Relaxed structures: P63/mmc Sr(10-11) on Pnma ZrPtGe(001)

3 cells of Sr(10-11) on 4 of ZrPtGe(001), with [01-1-1] along [1-20]; the film is strained by +4.1% and −0.7% in the plane and −1.7% along its normal. The learned potential PET-MAD placed the film on the substrate, for up to three pairs of terminations. DFT then relaxed up to 6 Å on each side of the interface, with the rest of the substrate held and the rest of the film rigid, and the same atoms of each slab alone.

The interface (Ge24Pt24Sr24Zr24), relaxed in r2SCAN+rVV10:
96
Lattice="7.9549 6.6766 0 -7.9549 6.6766 0 0 0 35.84" pbc="T T F"
Ge 0.993 1.614 6.664
Ge -2.985 8.29 6.664
Ge 0.992 8.29 6.664
Ge 4.97 8.29 6.664
Zr -1 3.359 7.316
Zr 2.977 3.359 7.316
Zr -1 10.036 7.316
Zr 2.977 10.036 7.316
Zr -4.975 6.937 8.105
Zr -0.997 6.937 8.105
Zr 2.98 6.937 8.105
Zr 6.958 6.937 8.105
Ge -2.986 5.024 8.399
Ge 0.991 5.024 8.399
Ge 4.968 5.024 8.399
Ge 0.991 11.701 8.399
Pt 0.995 2.379 9.18
Pt -2.983 9.056 9.18
Pt 0.995 9.056 9.18
Pt 4.972 9.056 9.18
Pt -4.972 4.326 10.036
Pt -0.994 4.326 10.036
Pt 2.983 4.326 10.036
Pt -0.994 11.002 10.036
Ge -0.994 1.68 10.506
Ge -4.972 8.357 10.506
Ge -0.994 8.357 10.506
Ge 2.983 8.357 10.506
Zr -6.962 6.441 10.91
Zr -2.984 6.441 10.91
Zr 0.993 6.441 10.91
Zr 4.971 6.441 10.91
Zr -2.983 3.157 11.996
Zr 0.994 3.157 11.996
Zr -2.983 9.834 11.996
Zr 0.994 9.834 11.996
Ge -1.008 5.073 12.437
Ge -4.957 5.046 12.485
Ge 2.976 5.058 12.464
Ge -1.026 11.727 12.468
Pt -1.004 0.932 12.894
Pt -4.925 7.615 12.905
Pt -0.956 7.639 12.899
Pt 2.981 7.636 12.905
Pt 0.958 5.737 13.875
Pt 0.971 12.361 13.86
Pt -2.964 5.696 13.97
Pt 4.945 5.669 13.966
Ge 1.007 1.584 14.235
Ge -2.936 8.269 14.322
Ge 4.965 8.282 14.272
Ge 1.032 8.353 14.321
Zr -1.056 3.563 14.732
Zr 2.953 3.525 14.782
Zr -1.028 10.184 14.794
Zr 3.021 10.251 14.875
Zr 6.908 6.804 15.782
Zr -4.957 6.902 15.805
Zr -0.858 6.865 15.875
Zr 2.981 7.07 15.945
Ge 1.233 4.945 16.255
Ge 1.055 11.659 16.284
Pt 0.453 2.195 16.549
Ge -3.102 5.042 16.519
Ge 4.629 5.02 16.583
Pt 5.061 9.023 16.643
Pt -3.355 9.06 16.67
Pt 0.723 8.834 16.797
Pt -0.879 4.362 17.383
Pt -1.113 10.954 17.375
Pt 3.118 8.6 18.553
Sr 2.012 2.134 18.892
Pt 4.182 4.124 18.978
Sr 1.477 6.115 19.013
Sr 5.616 6.769 19.117
Sr 1.426 10.992 19.116
Sr -1.848 8.488 19.247
Sr -2.699 4.114 19.576
Sr 2.98 8.545 21.84
Sr 3.382 4.169 21.942
Sr -4.862 6.463 22.327
Sr -0.533 2.035 22.745
Sr -0.598 6.424 22.842
Sr -0.589 10.955 22.761
Sr -3.175 4.231 25.375
Sr 4.779 6.456 25.375
Sr -3.175 8.681 25.375
Sr 1.135 4.243 25.981
Sr -6.82 6.468 25.981
Sr 1.135 8.694 25.981
Sr -1.421 2.008 28.571
Sr -1.421 6.46 28.571
Sr -1.421 10.911 28.571
Sr 2.865 6.47 29.122
Sr -5.09 8.695 29.122
Sr 2.865 10.921 29.122

The strained slab of P63/mmc Sr(10-11) alone (Sr24), relaxed in r2SCAN+rVV10:
24
Lattice="7.9549 6.6766 0 -7.9549 6.6766 0 0 0 24" pbc="T T F"
Sr 1.171 2.255 6.934
Sr 1.171 6.706 6.934
Sr 1.171 11.157 6.934
Sr -2.499 4.474 7.484
Sr 5.456 6.699 7.484
Sr -2.499 8.925 7.484
Sr 2.899 4.479 10.079
Sr -5.055 6.704 10.079
Sr 2.899 8.93 10.079
Sr -0.749 2.251 10.681
Sr -0.749 6.702 10.681
Sr -0.749 11.153 10.681
Sr -3.347 4.475 13.32
Sr 4.608 6.701 13.32
Sr -3.347 8.926 13.32
Sr 0.964 4.487 13.926
Sr -6.991 6.713 13.926
Sr 0.964 8.939 13.926
Sr -1.592 2.253 16.516
Sr -1.592 6.704 16.516
Sr -1.592 11.155 16.516
Sr 2.694 2.263 17.066
Sr -5.261 4.489 17.066
Sr 2.694 6.714 17.066

The interface (Ge24Pt24Sr24Zr24), relaxed in r2SCAN+rVV10:
96
Lattice="7.9549 6.6766 0 -7.9549 6.6766 0 0 0 35.84" pbc="T T F"
Ge 0.989 1.685 6.731
Pt -2.983 5.768 6.728
Pt 0.994 5.768 6.728
Pt 4.971 5.768 6.728
Ge -2.988 8.362 6.731
Ge 0.989 8.362 6.731
Ge 4.967 8.362 6.731
Pt 0.994 12.445 6.728
Zr -0.999 3.507 7.391
Zr 2.978 3.506 7.391
Zr -0.999 10.183 7.391
Zr 2.978 10.183 7.391
Zr -4.976 6.96 8.285
Zr -0.999 6.96 8.285
Zr 2.979 6.96 8.285
Zr 6.956 6.96 8.285
Ge -2.985 4.923 8.986
Ge 0.992 4.923 8.986
Ge 4.97 4.923 8.986
Ge 0.992 11.599 8.986
Pt 0.994 2.353 9.315
Pt -2.983 9.03 9.315
Pt 0.994 9.03 9.315
Pt 4.972 9.03 9.315
Pt -4.971 4.282 10.321
Pt -0.994 4.282 10.321
Pt 2.983 4.282 10.321
Pt -0.994 10.959 10.321
Ge -0.995 1.703 10.742
Ge -4.972 8.379 10.742
Ge -0.995 8.379 10.742
Ge 2.983 8.379 10.742
Zr -6.961 6.505 11.223
Zr -2.984 6.505 11.223
Zr 0.993 6.505 11.223
Zr 4.971 6.505 11.223
Zr -2.989 9.835 12.243
Zr -2.98 3.158 12.26
Zr 0.997 3.151 12.265
Zr 0.992 9.835 12.255
Ge -4.972 5.041 12.743
Ge -0.979 5.034 12.742
Ge 2.974 5.045 12.718
Ge -1.003 11.709 12.726
Pt -0.989 0.951 13.172
Pt -4.99 7.642 13.17
Pt -1.006 7.629 13.178
Pt 2.954 7.626 13.169
Pt -2.966 5.638 14.207
Pt 1.005 5.698 14.218
Pt 4.964 5.705 14.161
Pt 0.973 12.374 14.173
Ge -2.994 8.32 14.534
Ge 0.981 8.328 14.541
Ge 4.956 8.269 14.498
Ge 0.977 1.653 14.588
Zr -0.97 3.556 15.14
Zr 3.001 3.594 15.099
Zr -1.017 10.246 15.114
Zr 2.991 10.211 15.105
Zr -4.95 6.789 15.916
Zr -1.049 6.896 16.014
Zr 6.973 6.874 16.045
Zr 2.918 6.921 16.087
Ge 4.976 5.027 16.613
Ge 0.964 4.944 16.701
Ge 1.027 11.608 16.656
Ge -2.939 4.926 16.821
Pt 5.092 8.972 16.839
Pt -3.063 9.063 16.942
Pt 1.612 2.217 16.998
Pt 0.701 8.911 16.978
Sr 2.971 9.837 18.766
Sr -0.707 2.903 18.858
Sr 3.063 4.305 18.888
Sr -0.985 10.838 18.887
Sr -4.513 7.144 19.066
Sr -0.177 6.959 19.314
Sr 4.804 6.983 21.901
Sr -3.009 4.755 22.214
Sr -3.029 9.188 22.276
Sr -6.834 6.913 22.57
Sr 1.212 4.665 22.736
Sr 1.215 9.193 22.725
Sr -1.377 2.49 25.356
Sr -1.377 6.941 25.356
Sr -1.377 11.392 25.356
Sr 2.934 2.477 25.962
Sr -5.021 4.703 25.962
Sr 2.934 6.928 25.962
Sr 0.378 4.712 28.552
Sr -7.577 6.937 28.552
Sr 0.378 9.163 28.552
Sr 4.664 4.702 29.103
Sr -3.291 6.927 29.103
Sr 4.664 9.153 29.103
